Relaxed structures: Pm-3n V3Si(111) on P63/mmc MoS2(0001)

1 cell of V3Si(111) on 4 of MoS2(0001), with [1-10] along [11-20]; the film is strained by −3.9% and −3.9% in the plane and +3.5% along its normal. The learned potential PET-MAD placed the film on the substrate, for up to three pairs of terminations. DFT then relaxed up to 6 Å on each side of the interface, with the rest of the substrate held and the rest of the film rigid, and the same atoms of each slab alone.

The interface (16 Mo, 32 S, 9 Si and 27 V atoms), relaxed in r2SCAN+rVV10:
84
Lattice="6.3495 0 0 -3.1748 5.4989 0 0 0 48" pbc="T T F"
S 1.586 0.918 6.674
S 4.761 0.918 6.674
S -0.001 3.667 6.674
S 3.174 3.667 6.674
Mo -0.002 1.833 8.229
Mo 3.173 1.833 8.229
Mo -1.59 4.583 8.229
Mo 1.585 4.583 8.229
S 1.585 0.918 9.785
S 4.76 0.918 9.785
S -0.002 3.668 9.785
S 3.173 3.668 9.785
S 0 1.833 12.835
S 3.175 1.833 12.835
S -1.587 4.582 12.835
S 1.587 4.582 12.835
Mo 1.587 0.916 14.39
Mo 4.762 0.916 14.39
Mo 0 3.666 14.39
Mo 3.175 3.666 14.39
S 0 1.833 15.946
S 3.175 1.833 15.946
S -1.587 4.582 15.946
S 1.587 4.582 15.946
S 1.587 0.916 19.036
S 4.762 0.916 19.036
S 0 3.666 19.036
S 3.175 3.666 19.036
Mo 0 1.833 20.591
Mo 3.175 1.833 20.591
Mo -1.587 4.582 20.591
Mo 1.587 4.582 20.591
S 1.587 0.916 22.147
S 4.762 0.916 22.147
S 0 3.666 22.147
S 3.175 3.666 22.147
S -0.039 1.839 25.284
S 3.176 1.832 25.285
S 1.603 4.543 25.284
S -1.561 4.615 25.283
Mo 4.764 0.845 26.804
Mo 1.525 0.95 26.805
Mo 3.238 3.702 26.804
Mo -0.002 3.667 26.866
S 3.176 1.833 28.326
S -0.184 1.914 28.575
S 1.611 4.383 28.575
S -1.42 4.701 28.586
V 4.475 0.743 29.823
V 1.58 1.258 29.826
V 3.468 3.503 29.822
Si 0 0 31.156
V -0.808 2.395 31.265
V 1.508 3.602 31.277
V -0.701 5.003 31.269
Si 3.175 1.832 31.921
V 4.682 0 32.795
V 0.832 1.444 32.797
V 4.007 4.054 32.794
Si -0.002 3.665 33.441
V 2.417 0.445 34.101
V 4.75 1.87 34.106
V 2.351 3.183 34.102
Si -3.175 5.498 34.788
V 0.778 2.315 35.525
V -1.557 3.663 35.526
V 0.779 5.016 35.529
Si 3.174 1.832 36.226
V -0.779 1.36 36.902
V 2.385 4.144 36.903
V -1.61 5.49 36.904
Si -0.002 3.665 37.614
V 3.964 0.449 38.265
V 1.579 1.836 38.265
V 3.974 3.211 38.265
Si 3.172 5.498 38.983
V -0.731 2.251 39.693
V 1.585 3.738 39.692
V -0.86 5.002 39.695
Si 3.173 1.831 40.181
V 4.769 0.147 41.022
V 0.918 1.288 41.023
V 3.829 4.056 41.021
Si -0.004 3.661 41.6

The strained slab of Pm-3n V3Si(111) alone (9 Si and 27 V atoms), relaxed in r2SCAN+rVV10:
36
Lattice="6.3495 0 0 -3.1748 5.4989 0 0 0 25.6" pbc="T T F"
V 4.045 0.597 7.013
V 1.68 1.691 7.013
V 3.806 3.196 7.012
Si -3.173 5.495 7.717
V -0.846 2.334 8.278
V 1.577 3.594 8.28
V -0.728 5.057 8.277
Si 3.177 1.828 9.047
V 4.76 0 9.683
V 0.802 1.373 9.68
V 3.966 4.115 9.683
Si 0.001 3.662 10.391
V 2.398 0.46 11.075
V 4.75 1.839 11.075
V 2.379 3.188 11.073
Si -3.172 5.495 11.755
V 0.78 2.313 12.473
V -1.555 3.66 12.475
V 0.781 5.013 12.477
Si 3.176 1.829 13.175
V -0.776 1.357 13.851
V 2.387 4.141 13.852
V -1.608 5.488 13.853
Si 0 3.662 14.562
V 3.966 0.446 15.213
V 1.581 1.833 15.213
V 3.976 3.208 15.213
Si 3.174 5.495 15.931
V -0.729 2.249 16.642
V 1.587 3.735 16.641
V -0.858 5 16.644
Si 3.175 1.829 17.129
V 4.771 0.144 17.971
V 0.92 1.286 17.972
V 3.831 4.054 17.969
Si -0.002 3.658 18.548

The interface (16 Mo, 32 S, 9 Si and 27 V atoms), relaxed in r2SCAN+rVV10:
84
Lattice="6.3495 0 0 -3.1748 5.4989 0 0 0 48" pbc="T T F"
S 1.586 0.918 6.525
S 4.761 0.918 6.525
S -0.001 3.667 6.525
S 3.174 3.667 6.525
Mo -0.002 1.833 8.081
Mo 3.173 1.833 8.081
Mo -1.59 4.583 8.081
Mo 1.585 4.583 8.081
S 1.585 0.918 9.636
S 4.76 0.918 9.636
S -0.002 3.668 9.636
S 3.173 3.668 9.636
S 0 1.833 12.686
S 3.175 1.833 12.686
S -1.587 4.582 12.686
S 1.587 4.582 12.686
Mo 1.587 0.916 14.242
Mo 4.762 0.916 14.242
Mo 0 3.666 14.242
Mo 3.175 3.666 14.242
S 0 1.833 15.797
S 3.175 1.833 15.797
S -1.587 4.582 15.797
S 1.587 4.582 15.797
S 1.587 0.916 18.887
S 4.762 0.916 18.887
S 0 3.666 18.887
S 3.175 3.666 18.887
Mo 0 1.833 20.443
Mo 3.175 1.833 20.443
Mo -1.587 4.582 20.443
Mo 1.587 4.582 20.443
S 1.587 0.916 21.999
S 4.762 0.916 21.999
S 0 3.666 21.999
S 3.175 3.666 21.999
S 0.013 1.816 24.973
S 3.192 1.849 24.973
S -1.582 4.584 24.999
S 1.575 4.585 24.974
Mo 4.768 0.917 26.53
Mo 1.614 0.96 26.532
Mo 0.033 3.626 26.532
Mo 3.133 3.664 26.532
S -1.581 4.584 27.996
S -0.002 1.788 28.157
S 3.224 1.849 28.157
S 1.559 4.612 28.156
Si -1.581 4.584 30.206
V -0.087 1.259 30.547
V 3.726 2.045 30.548
V 1.143 4.953 30.546
Si 1.593 2.752 31.518
V 2.437 0.454 31.984
V -0.816 3.172 31.985
V 3.163 4.629 31.985
Si 4.769 0.918 32.675
V 0.781 1.364 33.414
V 3.203 2.74 33.411
V 0.8 4.149 33.414
Si -1.581 4.585 34.056
V 3.186 0.906 34.757
V -0.796 2.297 34.753
V 2.395 5.052 34.75
Si 1.596 2.75 35.454
V 0.814 0.435 36.169
V 3.992 3.234 36.167
V -0.022 4.583 36.166
Si 4.768 0.916 36.862
V 2.378 1.39 37.53
V 0.024 2.752 37.53
V 2.381 4.107 37.531
Si -1.581 4.582 38.234
V -0.001 0.884 38.93
V 4.006 2.3 38.932
V 0.777 5.062 38.931
Si 1.594 2.749 39.546
V 2.323 0.488 40.338
V -0.727 3.248 40.337
V 3.188 4.51 40.341
Si 4.769 0.915 40.913
V 0.757 1.497 41.586
V 3.098 2.641 41.585
V 0.933 4.101 41.585

The strained slab of Pm-3n V3Si(111) alone (9 Si and 27 V atoms), relaxed in r2SCAN+rVV10:
36
Lattice="6.3495 0 0 -3.1748 5.4989 0 0 0 25.6" pbc="T T F"
Si -1.577 4.587 6.987
V 0.053 1.091 7.618
V 3.808 2.251 7.61
V 0.929 4.918 7.612
Si 1.597 2.752 8.484
V 2.447 0.446 8.902
V -0.827 3.17 8.9
V 3.168 4.643 8.898
Si 4.77 0.92 9.643
V 0.793 1.356 10.375
V 3.208 2.755 10.374
V 0.79 4.146 10.376
Si -1.579 4.585 11.035
V 3.189 0.912 11.705
V -0.793 2.292 11.705
V 2.39 5.053 11.703
Si 1.598 2.753 12.412
V 0.816 0.437 13.129
V 3.995 3.236 13.127
V -0.02 4.585 13.126
Si 4.771 0.918 13.822
V 2.381 1.392 14.491
V 0.026 2.754 14.491
V 2.384 4.109 14.492
Si -1.578 4.584 15.194
V 0.002 0.886 15.891
V 4.008 2.302 15.892
V 0.78 5.064 15.891
Si 1.597 2.751 16.506
V 2.326 0.49 17.298
V -0.724 3.25 17.297
V 3.191 4.512 17.301
Si 4.772 0.917 17.873
V 0.76 1.499 18.546
V 3.1 2.643 18.546
V 0.936 4.103 18.546
